Relaxed structures from a DFT study of interstitial H at the threading mixed (a+c) dislocation in GaN (P63mc)

They can include metastable forms and reference structures, such as a clean host or a free molecule. Learned potentials proposed many of the starting structures, and made any amorphous part.

The defect in the dipole's cell (Ga336HN336, net moment 1 μB), relaxed in r2SCAN:
673
Lattice="19.2073 -19.3712 2.4399 18.9034 19.3712 -3.2153 0 0 10.3674" pbc="T T T"
N 16.964 11.99 -1.864
N 21.717 9.214 -1.773
N 20.176 11.983 -1.755
N 23.341 11.995 -1.789
N 15.492 14.839 -1.804
N 18.736 14.768 -1.656
Ga 13.684 10.153 -1.551
N 21.926 14.762 -1.633
Ga 28.038 7.479 -1.484
Ga 26.451 10.172 -1.362
N 20.628 17.537 -1.429
N 17.453 17.574 -1.441
Ga 16.9 10.113 -1.274
Ga 15.347 12.939 -1.315
Ga 24.918 7.427 -1.193
Ga 23.304 10.159 -1.175
Ga 24.94 12.919 -1.181
Ga 26.619 4.718 -1.115
Ga 18.553 7.348 -1.14
Ga 21.763 7.388 -1.083
Ga 20.12 10.132 -1.146
Ga 18.58 12.897 -1.126
Ga 21.778 12.907 -1.086
Ga 17.163 15.696 -0.998
Ga 20.339 4.613 -0.914
Ga 23.514 4.65 -0.938
Ga 20.365 15.671 -0.935
Ga 28.588 2.099 -0.818
Ga 25.449 1.918 -0.701
Ga 19.083 18.452 -0.712
Ga 35.32 0.984 -0.645
Ga 32.203 1.23 -0.617
Ga 19.139 1.825 -0.626
Ga 22.297 1.868 -0.637
Ga 30.292 -0.523 -0.512
Ga 27.34 -0.803 -0.365
Ga 24.211 -0.889 -0.337
N 7.074 4.639 -0.282
N 32.607 4.824 -0.322
Ga 12.847 0.54 -0.128
Ga 34.179 3.79 -0.095
N 10.349 4.572 -0.115
N 8.86 7.392 -0.066
Ga 26.206 -3.637 -0.002
Ga 9.877 0.841 0.03
Ga 6.726 0.911 0.038
N 31.329 -4.409 0.138
Ga 3.56 0.918 0.051
N 10.524 10.2 0.095
Ga 29.483 -3.584 0.204
N 12.119 7.318 0.218
Ga 16.793 -3.791 0.318
Ga 5.44 3.694 0.263
Ga 8.65 3.663 0.329
N 29.568 4.824 0.344
N 13.716 4.404 0.402
N 13.729 10.166 0.421
Ga 7.209 6.467 0.452
N 27.992 7.478 0.458
Ga 11.924 3.574 0.554
Ga 10.427 6.41 0.637
N 15.334 7.275 0.59
N 26.41 10.187 0.583
Ga 31.282 -6.312 0.733
N 12.204 -4.759 0.732
N 16.924 10.117 0.691
N 15.384 12.96 0.653
Ga 15.402 -6.572 0.841
Ga 31.221 4.123 0.77
N 26.607 4.692 0.827
N 18.572 7.327 0.823
N 24.901 7.419 0.753
N 20.121 10.134 0.811
N 23.284 10.167 0.775
N 18.579 12.916 0.835
N 24.897 12.948 0.768
N 10.644 -7.421 0.893
N 17.133 4.5 0.927
Ga 29.617 6.634 0.948
N 21.767 7.375 0.871
Ga 12.083 9.198 0.864
N 21.755 12.929 0.867
N 33.483 -1.661 1.008
N 20.368 4.581 1.047
N 23.529 4.625 1.014
Ga 13.675 6.284 1.016
N 17.147 15.729 0.963
N 20.33 15.706 1.021
Ga 13.851 -9.245 1.087
N 28.638 2.022 1.128
Ga 28.022 9.285 1.08
Ga 13.706 12.037 1.075
N 7.552 -7.382 1.241
Ga 13.847 -4.044 1.191
Ga 15.283 9.165 1.189
N 19.039 18.494 1.242
Ga 12.278 -6.569 1.343
N 9.224 -4.66 1.27
Ga 33.125 -3.555 1.252
N 35.341 1.034 1.316
N 32.22 1.335 1.306
N 19.167 1.78 1.333
N 22.329 1.836 1.32
N 25.486 1.881 1.255
Ga 26.509 6.537 1.329
Ga 24.883 9.252 1.349
N 30.29 -0.545 1.401
N 16.01 1.633 1.352
Ga 28.21 3.852 1.44
Ga 16.957 6.395 1.404
Ga 18.516 9.195 1.405
Ga 16.943 11.973 1.352
Ga 23.343 11.993 1.445
Ga 15.476 14.788 1.402
Ga 10.691 -9.219 1.514
N 6.16 -4.606 1.497
Ga 20.195 6.45 1.549
Ga 23.377 6.482 1.523
Ga 21.721 9.225 1.458
Ga 20.163 11.975 1.471
N 11.196 -1.981 1.564
N 24.236 -0.922 1.617
N 27.357 -0.844 1.582
Ga 15.606 3.507 1.587
Ga 18.713 14.744 1.566
Ga 21.907 14.747 1.596
N 8.053 -1.848 1.684
N 14.758 -1.37 1.702
N 17.901 -1.057 1.72
N 21.079 -0.963 1.655
Ga 35.145 -0.852 1.742
Ga 18.813 3.652 1.743
Ga 25.141 3.74 1.682
Ga 9.163 -6.496 1.786
N 4.892 -1.831 1.76
N 12.83 0.57 1.802
Ga 22 3.7 1.767
N 34.154 3.866 1.836
Ga 17.429 17.535 1.783
Ga 20.6 17.513 1.797
Ga 10.829 -3.818 1.853
N 23.026 -3.71 1.933
Ga 32.109 -0.591 1.867
N 19.873 -3.746 2.017
N 26.224 -3.673 1.958
N 3.585 0.943 2.006
N 6.75 0.94 1.993
N 9.891 0.883 1.981
Ga 23.96 0.951 2.035
Ga 27.136 1.037 1.961
Ga 30.318 1.437 1.976
N 23.065 -14.726 2.124
Ga 7.764 -3.705 2.136
N 29.461 -3.552 2.129
Ga 17.668 0.831 2.102
Ga 20.802 0.912 2.073
Ga 33.842 2.018 2.122
N 19.898 -14.718 2.195
N 21.625 -6.486 2.185
N 24.816 -6.462 2.16
Ga 14.651 0.578 2.248
N 5.465 3.718 2.22
N 21.631 -11.979 2.272
N 24.826 -11.971 2.25
N 23.27 -9.226 2.258
N 26.486 -9.203 2.313
N 28.056 -6.409 2.305
N 16.771 -3.878 2.256
Ga 4.631 -3.691 2.256
Ga 29.013 -1.682 2.305
N 8.68 3.697 2.292
N 16.786 -14.649 2.398
N 18.479 -11.961 2.441
N 20.097 -9.242 2.362
N 18.479 -6.531 2.375
Ga 19.552 -1.881 2.435
Ga 22.71 -1.84 2.372
Ga 25.868 -1.793 2.353
Ga 12.872 -1.394 2.405
Ga 9.7 -1.001 2.386
N 7.23 6.486 2.412
Ga 19.596 -18.45 2.523
Ga 16.389 -2.032 2.532
Ga 3.345 -0.923 2.489
Ga 6.517 -0.929 2.451
N 11.955 3.594 2.511
N 16.947 -9.243 2.629
Ga 24.659 -4.586 2.65
N 31.104 3.754 2.572
N 10.463 6.428 2.604
Ga 21.474 -15.685 2.726
N 31.353 -6.314 2.707
Ga 21.489 -4.621 2.683
Ga 11.559 1.7 2.712
Ga 2.037 1.846 2.734
Ga 5.206 1.85 2.711
Ga 8.38 1.818 2.724
Ga 18.34 -15.673 2.845
N 15.348 -11.913 2.769
Ga 23.238 -7.371 2.838
N 15.344 -6.552 2.779
Ga 27.909 -4.503 2.759
N 12.119 9.192 2.837
Ga 20.066 -12.916 2.947
Ga 23.223 -12.908 2.853
Ga 21.7 -10.152 2.939
Ga 24.875 -10.128 2.908
Ga 26.442 -7.331 2.888
Ga 18.389 -4.676 2.859
Ga 7.097 4.613 2.94
Ga 32.696 4.701 2.924
N 29.565 6.525 2.88
Ga 28.085 -10.117 3.031
N 13.793 -9.228 3.027
Ga 20.092 -7.405 2.952
N 13.727 -3.775 3.011
N 13.738 6.295 2.994
N 27.978 9.239 3.02
N 13.726 12.055 3.048
Ga 18.558 -10.154 3.126
Ga 29.678 -7.28 3.134
Ga 10.357 4.53 3.098
Ga 16.945 -12.873 3.193
N 12.212 -11.881 3.235
Ga 16.974 -7.427 3.243
N 33.141 -3.533 3.214
Ga 8.85 7.376 3.151
N 15.315 9.165 3.161
N 12.216 -6.52 3.282
Ga 15.318 -4.713 3.334
N 26.46 6.489 3.272
N 24.858 9.232 3.296
Ga 10.489 10.187 3.306
N 16.965 11.987 3.319
Ga 31.409 -4.462 3.378
N 28.129 3.761 3.374
N 16.985 6.376 3.37
Ga 12.081 7.293 3.428
N 18.533 9.191 3.366
N 21.717 9.215 3.411
N 20.176 11.985 3.429
N 23.342 11.995 3.395
N 15.501 14.83 3.373
Ga 15.424 -10.122 3.464
N 10.639 -9.198 3.455
N 15.544 3.518 3.525
N 20.188 6.426 3.506
N 23.347 6.45 3.474
N 18.734 14.773 3.529
Ga 13.851 -12.765 3.639
N 25.083 3.687 3.63
Ga 13.761 4.417 3.64
Ga 29.757 4.725 3.591
Ga 13.683 10.153 3.631
N 21.925 14.764 3.55
Ga 13.843 -7.431 3.682
N 9.105 -6.459 3.729
N 35.104 -0.815 3.695
N 18.774 3.621 3.701
N 21.954 3.658 3.721
Ga 28.057 7.444 3.703
N 17.437 17.585 3.745
N 10.734 -3.736 3.788
N 32.096 -0.555 3.807
Ga 15.3 7.284 3.801
Ga 26.457 10.161 3.823
N 20.622 17.54 3.754
Ga 12.271 -10.088 3.891
N 27.062 0.977 3.92
N 30.23 1.308 3.898
Ga 16.901 10.111 3.909
Ga 15.349 12.932 3.869
Ga 12.351 -4.72 3.978
N 20.748 0.862 4.026
N 23.896 0.897 3.989
Ga 18.553 7.347 4.043
Ga 24.922 7.425 3.991
Ga 20.12 10.132 4.037
Ga 23.305 10.158 4.009
Ga 24.942 12.915 4.003
Ga 10.71 -7.406 4.139
N 7.699 -3.657 4.082
N 17.619 0.789 4.052
N 33.827 2.098 4.069
Ga 17.088 4.553 4.141
Ga 26.632 4.719 4.071
Ga 21.764 7.389 4.101
Ga 18.579 12.899 4.058
Ga 21.779 12.907 4.098
N 4.581 -3.652 4.207
Ga 33.466 -1.742 4.199
N 14.614 0.549 4.181
Ga 23.517 4.65 4.246
Ga 17.161 15.701 4.187
Ga 20.364 15.673 4.249
N 22.658 -1.892 4.326
N 25.821 -1.85 4.309
N 28.953 -1.765 4.267
N 12.82 -1.323 4.341
N 9.641 -0.951 4.345
Ga 20.34 4.613 4.27
N 19.5 -1.937 4.39
N 3.293 -0.882 4.444
N 6.458 -0.884 4.407
Ga 28.564 2.082 4.365
N 19.619 -18.418 4.48
Ga 7.578 -7.382 4.484
Ga 9.253 -4.686 4.514
N 16.386 -2.111 4.483
Ga 35.31 0.976 4.546
Ga 32.138 1.319 4.478
Ga 22.294 1.868 4.546
Ga 25.443 1.915 4.477
Ga 19.076 18.454 4.473
N 21.437 -4.663 4.635
N 24.63 -4.623 4.609
Ga 30.316 -0.547 4.597
Ga 15.984 1.714 4.573
Ga 19.137 1.824 4.558
N 21.492 -15.662 4.679
Ga 6.153 -4.621 4.734
N 27.896 -4.563 4.726
N 11.495 1.782 4.67
N 1.985 1.887 4.689
N 5.16 1.889 4.666
N 8.338 1.865 4.68
N 18.345 -15.642 4.793
N 23.231 -12.893 4.807
N 23.215 -7.389 4.792
N 18.31 -4.736 4.804
Ga 11.145 -2.068 4.798
Ga 24.21 -0.889 4.846
Ga 27.345 -0.808 4.81
N 20.056 -12.9 4.896
N 21.682 -10.151 4.89
N 24.878 -10.126 4.865
N 20.044 -7.427 4.899
N 26.442 -7.35 4.852
Ga 8.022 -1.881 4.911
Ga 14.73 -1.283 4.94
Ga 17.88 -0.993 4.943
Ga 21.053 -0.924 4.882
N 7.074 4.639 4.902
N 32.575 4.786 4.858
N 28.108 -10.118 4.997
Ga 4.864 -1.853 4.988
N 16.914 -12.855 5.133
N 18.519 -10.157 5.071
N 29.715 -7.296 5.107
Ga 12.847 0.541 5.056
Ga 34.184 3.81 5.071
N 10.349 4.573 5.069
N 8.86 7.392 5.118
Ga 18.083 -17.504 5.243
N 16.902 -7.462 5.185
Ga 23.004 -3.678 5.16
Ga 26.201 -3.64 5.181
Ga 9.877 0.842 5.213
Ga 3.559 0.918 5.235
Ga 6.726 0.912 5.222
N 15.199 -4.807 5.272
N 31.318 -4.409 5.311
Ga 19.859 -3.707 5.25
N 10.525 10.201 5.279
Ga 19.956 -14.754 5.43
Ga 23.104 -14.752 5.353
N 15.363 -10.149 5.404
Ga 21.624 -6.46 5.417
Ga 24.799 -6.434 5.386
Ga 29.463 -3.572 5.371
Ga 5.441 3.694 5.447
N 12.12 7.318 5.401
Ga 21.663 -11.989 5.505
Ga 24.838 -11.979 5.476
Ga 23.277 -9.216 5.488
Ga 26.473 -9.197 5.535
Ga 28.019 -6.388 5.524
Ga 16.791 -3.794 5.503
Ga 8.65 3.663 5.513
N 29.698 4.691 5.54
Ga 16.868 -14.701 5.635
N 13.776 -12.831 5.572
Ga 20.123 -9.234 5.599
N 13.766 -7.472 5.621
Ga 18.498 -6.503 5.617
N 13.716 4.404 5.585
Ga 7.209 6.467 5.635
N 28.024 7.433 5.641
N 13.73 10.164 5.604
Ga 18.532 -11.98 5.68
Ga 11.924 3.574 5.738
N 12.207 -10.131 5.829
Ga 10.428 6.41 5.821
N 15.334 7.275 5.774
N 26.423 10.17 5.766
N 15.385 12.961 5.838
Ga 16.991 -9.256 5.872
Ga 31.278 -6.309 5.911
N 12.203 -4.766 5.915
N 24.913 7.411 5.938
N 16.925 10.117 5.875
Ga 15.415 -11.957 6.02
Ga 15.399 -6.578 6.025
Ga 31.313 3.771 5.956
N 26.634 4.678 6.013
N 18.573 7.327 6.007
Ga 12.084 9.198 6.048
N 20.123 10.133 5.994
N 23.289 10.163 5.959
N 18.581 12.916 6.018
N 24.902 12.941 5.952
N 10.644 -7.433 6.077
N 17.134 4.5 6.111
Ga 29.656 6.539 6.086
N 21.771 7.374 6.055
N 21.757 12.927 6.051
N 17.149 15.73 6.148
N 33.477 -1.675 6.173
N 20.37 4.581 6.23
N 23.536 4.623 6.197
Ga 13.675 6.284 6.2
N 20.332 15.705 6.205
Ga 13.848 -9.26 6.271
N 31.965 1.879 6.329
N 28.605 1.972 6.324
Ga 28.036 9.253 6.254
Ga 13.71 12.032 6.26
N 7.554 -7.389 6.427
Ga 13.845 -4.052 6.375
Ga 33.121 -3.603 6.405
N 25.472 1.877 6.436
Ga 15.284 9.163 6.373
N 19.043 18.496 6.426
Ga 12.285 -11.922 6.48
Ga 12.277 -6.576 6.527
N 9.224 -4.664 6.454
N 30.33 -0.596 6.549
N 35.267 1.051 6.513
N 16.009 1.633 6.535
N 19.165 1.78 6.517
N 22.325 1.836 6.503
Ga 26.525 6.525 6.511
Ga 24.889 9.246 6.532
Ga 16.944 11.973 6.537
Ga 28.246 3.826 6.603
Ga 16.958 6.395 6.588
Ga 18.517 9.195 6.589
Ga 21.724 9.224 6.641
Ga 23.346 11.99 6.628
Ga 15.48 14.789 6.592
Ga 10.697 -9.234 6.699
N 6.16 -4.608 6.682
N 11.196 -1.983 6.748
Ga 20.197 6.45 6.733
Ga 23.382 6.48 6.706
Ga 20.164 11.975 6.655
N 21.078 -0.963 6.839
N 24.235 -0.922 6.801
N 27.357 -0.844 6.764
Ga 15.607 3.508 6.771
Ga 18.715 14.743 6.75
Ga 21.908 14.745 6.779
N 4.89 -1.831 6.944
N 8.053 -1.849 6.868
N 14.758 -1.369 6.886
N 17.901 -1.057 6.904
Ga 35.127 -0.844 6.932
Ga 18.814 3.652 6.926
Ga 22.003 3.701 6.95
Ga 25.15 3.738 6.862
Ga 9.165 -6.501 6.97
Ga 10.829 -3.82 7.036
N 12.829 0.569 6.986
N 34.14 3.914 7.028
Ga 17.437 17.534 6.968
Ga 20.603 17.513 6.981
N 23.025 -3.711 7.117
N 26.22 -3.676 7.142
Ga 32.046 -0.909 7.127
Ga 30.239 1.262 7.102
N 18.027 -17.458 7.201
N 19.872 -3.747 7.201
N 3.577 0.944 7.191
N 6.747 0.939 7.177
N 9.89 0.882 7.165
Ga 23.951 0.951 7.219
Ga 27.101 1.031 7.155
N 23.066 -14.726 7.308
N 24.815 -6.463 7.343
Ga 7.765 -3.707 7.32
N 29.443 -3.54 7.294
Ga 17.666 0.831 7.286
Ga 20.799 0.912 7.257
Ga 33.76 2.068 7.278
N 19.901 -14.719 7.379
N 24.826 -11.971 7.434
N 23.27 -9.226 7.441
N 21.624 -6.486 7.369
N 16.77 -3.879 7.44
Ga 4.631 -3.691 7.439
Ga 14.65 0.578 7.432
N 5.463 3.718 7.404
N 21.631 -11.979 7.456
N 20.096 -9.242 7.546
N 26.487 -9.203 7.497
N 28.057 -6.408 7.489
Ga 25.863 -1.798 7.536
Ga 28.98 -1.696 7.5
N 8.679 3.697 7.475
N 16.797 -14.643 7.578
N 18.48 -11.96 7.624
N 18.476 -6.532 7.559
Ga 19.552 -1.881 7.619
Ga 22.709 -1.841 7.556
Ga 12.873 -1.396 7.589
Ga 9.7 -1.002 7.569
Ga 6.516 -0.93 7.635
N 7.23 6.485 7.595
Ga 19.594 -18.452 7.708
Ga 16.389 -2.032 7.716
Ga 3.342 -0.923 7.673
N 11.954 3.594 7.695
N 16.942 -9.246 7.813
Ga 24.658 -4.587 7.834
N 10.463 6.428 7.788
Ga 21.475 -15.685 7.91
N 31.356 -6.316 7.89
Ga 21.488 -4.621 7.867
Ga 27.91 -4.504 7.942
Ga 11.558 1.7 7.895
Ga 2.027 1.847 7.917
Ga 5.202 1.85 7.895
Ga 8.378 1.817 7.907
N 31.082 3.993 7.875
Ga 18.341 -15.675 8.025
Ga 23.223 -12.908 8.037
N 15.342 -11.924 7.959
Ga 23.238 -7.372 8.021
N 15.341 -6.554 7.964
Ga 18.388 -4.677 8.042
N 29.549 6.589 8.03
N 12.12 9.192 8.021
Ga 20.065 -12.916 8.13
Ga 21.699 -10.152 8.122
Ga 24.875 -10.127 8.091
Ga 20.091 -7.405 8.135
Ga 26.442 -7.331 8.072
Ga 7.096 4.612 8.124
Ga 32.758 4.837 8.113
Ga 28.085 -10.117 8.215
N 13.788 -9.233 8.21
N 13.726 -3.777 8.193
N 13.738 6.295 8.178
N 27.972 9.26 8.197
N 13.728 12.054 8.231
Ga 18.557 -10.154 8.309
Ga 29.68 -7.28 8.318
H 31.186 3.09 8.326
Ga 10.356 4.53 8.282
Ga 8.85 7.376 8.334
N 15.315 9.165 8.344
Ga 16.946 -12.871 8.376
N 12.212 -11.892 8.414
Ga 16.972 -7.429 8.425
N 33.149 -3.53 8.38
N 12.214 -6.523 8.466
Ga 15.317 -4.715 8.518
N 28.125 3.762 8.543
N 26.461 6.491 8.457
N 24.858 9.233 8.479
Ga 10.49 10.188 8.49
Ga 15.418 -10.13 8.644
N 10.641 -9.206 8.639
Ga 31.444 -4.481 8.584
N 16.985 6.376 8.553
Ga 12.081 7.293 8.611
N 18.532 9.192 8.55
N 15.544 3.518 8.709
N 20.188 6.426 8.69
N 23.346 6.449 8.656
Ga 13.831 -12.811 8.792
N 25.078 3.684 8.81
Ga 13.761 4.417 8.824
Ga 29.634 4.864 8.802
Ga 13.841 -7.436 8.864
N 9.106 -6.463 8.912
N 35.109 -0.811 8.88
N 18.773 3.621 8.885
N 21.953 3.657 8.904
N 10.734 -3.738 8.971
N 32.087 -0.605 8.984
Ga 15.3 7.284 8.985
Ga 12.269 -10.104 9.073
N 27.079 0.987 9.112
N 30.295 1.356 9.061
Ga 12.35 -4.722 9.161
N 17.619 0.79 9.235
N 20.75 0.863 9.21
N 23.902 0.899 9.175
N 33.803 2.095 9.232
Ga 10.709 -7.413 9.321
N 7.7 -3.66 9.265
Ga 17.088 4.553 9.324
N 4.583 -3.654 9.391
Ga 33.501 -1.75 9.43
N 28.954 -1.741 9.445
N 14.614 0.55 9.365
N 22.659 -1.891 9.51
N 25.822 -1.847 9.491
N 12.82 -1.324 9.524
N 9.642 -0.952 9.528
N 19.501 -1.935 9.573
N 3.295 -0.883 9.627
N 6.459 -0.885 9.59
N 19.595 -18.414 9.666
Ga 7.583 -7.393 9.665
Ga 9.254 -4.689 9.697
N 16.387 -2.109 9.666
N 21.439 -4.662 9.819
N 24.634 -4.621 9.794
Ga 15.985 1.714 9.757
N 5.16 1.889 9.849
N 21.487 -15.662 9.863
Ga 6.155 -4.625 9.917
N 27.907 -4.556 9.912
N 11.495 1.782 9.853
N 1.986 1.888 9.871
N 8.339 1.864 9.864
N 18.336 -15.638 9.975
N 23.23 -12.893 9.991
N 24.879 -10.125 10.049
N 23.217 -7.388 9.976
N 26.444 -7.348 10.035
N 18.313 -4.733 9.986
Ga 11.146 -2.069 9.981
N 20.056 -12.9 10.08
N 21.683 -10.15 10.073
N 20.046 -7.425 10.082
Ga 8.023 -1.883 10.094
Ga 14.731 -1.282 10.123
Ga 17.881 -0.992 10.126
Ga 21.054 -0.923 10.066
N 28.108 -10.117 10.181
Ga 4.866 -1.855 10.172
N 16.916 -12.844 10.319
N 18.522 -10.152 10.254
N 29.717 -7.295 10.291
Ga 23.006 -3.677 10.344
Ga 18.055 -17.497 10.426
N 16.905 -7.453 10.367
Ga 19.861 -3.705 10.434
Ga 23.102 -14.753 10.537
N 15.201 -4.8 10.456
Ga 19.953 -14.754 10.613
N 15.369 -10.124 10.584
Ga 21.626 -6.458 10.601
Ga 24.8 -6.433 10.57
N 13.774 -12.759 10.736
Ga 21.663 -11.989 10.689
Ga 24.838 -11.979 10.66
Ga 23.278 -9.215 10.671
Ga 26.474 -9.196 10.719
Ga 28.021 -6.387 10.708
Ga 16.873 -14.689 10.824
Ga 20.126 -9.231 10.783
N 13.768 -7.461 10.804
Ga 18.502 -6.498 10.8
Ga 18.537 -11.974 10.864
N 12.207 -10.105 11.013
Ga 16.998 -9.243 11.054
Ga 15.426 -11.923 11.193
Ga 12.274 -11.886 11.662
N 18.029 -17.452 12.378
